Relaxed crystal structures

CsTaO3 (C2/m), relaxed in r2SCAN:
{"group": "C2/m", "cell": {"a": 9.622, "b": 8.599, "c": 8.636, "beta": 95.42}, "sites": [["Cs", "4g", 0, 0.2758, 0], ["Cs", "4i", 0.1728, 0, 0.7503], ["Ta", "4h", 0, 0.3104, 0.5], ["Ta", "4i", 0.2391, 0, 0.3168], ["O", "8j", 0.1145, 0.161, 0.4048], ["O", "8j", 0.381, 0.1642, 0.2999], ["O", "4i", 0.3779, 0, 0.5478], ["O", "4i", 0.1671, 0, 0.1144]]}

CsRbTa2O6 (C2/m), relaxed in r2SCAN:
{"group": "C2/m", "cell": {"a": 9.657, "b": 8.541, "c": 8.365, "beta": 95.74}, "sites": [["Cs", "4g", 0, 0.2769, 0], ["Rb", "4i", 0.164, 0, 0.7374], ["Ta", "4h", 0, 0.3106, 0.5], ["Ta", "4i", 0.2371, 0, 0.3095], ["O", "8j", 0.1104, 0.1595, 0.3981], ["O", "8j", 0.3757, 0.168, 0.2967], ["O", "4i", 0.3789, 0, 0.5534], ["O", "4i", 0.171, 0, 0.0988]]}

CsKTa2O6 (C2/m), relaxed in r2SCAN:
{"group": "C2/m", "cell": {"a": 9.677, "b": 8.479, "c": 8.195, "beta": 96.08}, "sites": [["Cs", "4g", 0, 0.278, 0], ["K", "4i", 0.1614, 0, 0.725], ["Ta", "4h", 0, 0.3102, 0.5], ["Ta", "4i", 0.2353, 0, 0.3029], ["O", "8j", 0.1064, 0.158, 0.392], ["O", "8j", 0.371, 0.1718, 0.2955], ["O", "4i", 0.3797, 0, 0.5575], ["O", "4i", 0.1747, 0, 0.0863]]}
